Relaxed structures from a DFT study of interstitial H in amorphous In-Zn oxide (In:Zn = 1:2)

They can include metastable forms and reference structures, such as a clean host or a free molecule. Learned potentials proposed many of the starting structures, and made any amorphous part.

A periodic cell (In24O84Zn48), relaxed in r2SCAN:
156
Lattice="12.443 0 0 0 12.443 0 0 0 12.443" pbc="T T T"
Zn 10.785 6.345 0.009
O 8.821 6.047 0.083
O 1.533 6.48 0.124
O 8.97 9.582 0.312
O 3.694 10.72 0.279
Zn 7.786 1.798 0.436
In 3.818 6.15 0.553
In 11.078 9.461 0.645
O 8.815 0.124 0.724
In 4.279 0.347 0.668
O 2.087 0.251 1.134
Zn 0.72 1.587 1.073
O 4.572 2.462 1.115
O 4.061 8.197 1.123
O 11.213 2.034 1.152
O 0.761 9.572 1.445
O 11.287 7.492 1.499
O 5.778 5.865 1.576
Zn 6.05 7.962 1.554
O 6.552 10.294 1.622
In 10.614 0.016 1.727
O 0.976 3.687 1.674
Zn 2.993 3.118 1.94
In 7.855 5.21 1.867
In 1.017 7.526 1.873
O 7.492 3.049 1.96
Zn 11.434 3.551 2.335
O 3.299 5.069 2.384
O 7.843 7.628 2.425
In 8.406 9.626 2.427
In 3.853 9.949 2.357
O 9.864 4.821 2.64
O 10.416 10.271 2.613
O 4.442 11.994 2.626
Zn 5.673 2.509 2.721
O 12.414 0.064 2.935
Zn 10.645 6.556 3.043
Zn 6.329 11.684 3.034
Zn 0.484 10.636 3.13
Zn 2.548 0.117 3.204
Zn 1.563 4.823 3.255
O 0.116 6.097 3.326
Zn 8.273 1.87 3.407
O 2.551 1.994 3.434
O 2.392 7.61 3.508
O 9.772 0.692 3.559
In 5.033 5.453 3.554
O 6.495 1.034 3.721
O 5.142 9.021 3.748
O 2.382 10.699 3.853
O 7.174 5.396 3.998
O 7.75 10.725 4.117
O 11.476 3.179 4.266
Zn 7.99 7.14 4.33
O 5.024 3.492 4.42
O 0.05 9.219 4.445
Zn 9.66 4.107 4.474
Zn 10.615 9.398 4.466
O 9.972 7.509 4.577
In 11.715 1.074 4.699
In 0.783 7.322 4.889
Zn 9.103 11.845 4.927
In 3.712 8.243 5.035
O 8.296 2.926 5.059
O 1.903 4.712 5.185
Zn 6.298 9.773 5.228
In 2.915 2.742 5.3
Zn 5.526 0.813 5.393
Zn 6.706 3.942 5.436
O 4.676 6.355 5.476
Zn 1.365 10.263 5.695
O 7.345 8.167 5.805
O 0.198 11.843 5.792
O 0.851 2.132 5.968
In 12.349 4.143 5.995
O 9.976 10.35 6.008
O 5.819 11.449 6.106
O 9.988 0.655 6.233
O 3.686 0.988 6.217
O 10.216 4.87 6.164
O 1.953 8.402 6.305
Zn 10.508 6.782 6.354
Zn 3.354 5.4 6.544
O 0.009 6.309 6.548
Zn 8.47 1.812 6.653
O 4.739 8.969 6.679
Zn 6.263 6.879 6.759
Zn 8.632 9.224 6.841
O 6.501 1.684 6.958
O 7.068 4.992 7.122
Zn 11.071 11.598 7.064
In 1.432 0.496 7.215
O 3.357 3.639 7.267
In 4.297 10.87 7.458
O 2.202 10.978 7.563
Zn 9.059 4.492 7.66
O 9.649 7.774 7.74
Zn 1.311 7.267 7.797
Zn 6.828 12.266 7.771
In 4.434 1.891 8.09
O 12.194 3.656 8.09
O 7.685 10.428 8.052
O 3.092 6.481 8.179
O 12.032 0.354 8.31
O 9.186 2.67 8.263
Zn 11.076 2.049 8.437
Zn 4.284 7.998 8.365
Zn 1.727 3.434 8.491
O 2.348 1.638 8.745
Zn 6.339 4.242 8.721
O 6.245 7.57 8.691
O 5.032 12.398 8.68
Zn 8.243 6.811 8.969
O 9.738 5.412 9.333
O 0.046 7.308 9.252
O 4.048 9.643 9.346
O 10.681 10.591 9.313
Zn 8.934 11.261 9.273
In 11.804 5.244 9.461
In 10.617 8.487 9.507
Zn 6.884 9.329 9.481
Zn 2.19 10.352 9.473
O 7.764 0.235 9.632
O 5.222 3.101 9.623
O 1.403 4.789 9.884
Zn 8.707 1.834 10.006
O 7.165 5.39 10.035
Zn 3.11 5.655 10.005
O 8.588 8.368 10.141
O 10.679 1.467 10.353
In 11.747 12.144 10.368
Zn 5.678 0.026 10.482
O 1.364 11.833 10.509
Zn 2.116 1.214 10.634
Zn 5.967 6.689 10.637
O 4.088 6.999 10.95
O 6.181 10.509 10.861
Zn 8.708 4.769 11.014
Zn 0.843 7.719 11.11
O 1.939 9.249 11.078
O 3.957 1.054 11.151
O 11.329 8.092 11.444
Zn 4.506 2.904 11.467
In 4.403 9.159 11.49
O 0.864 2.279 11.632
O 8.758 2.954 11.591
O 11.513 4.726 11.591
Zn 10.848 2.725 11.819
O 3.378 4.461 11.759
In 1.198 4.315 12.028
Zn 8.271 7.902 12.022
O 6.331 8.012 11.998
O 6.32 0.537 12.319
In 1.554 10.931 12.441
In 7.481 11.159 12.375
O 11.707 11.413 12.416
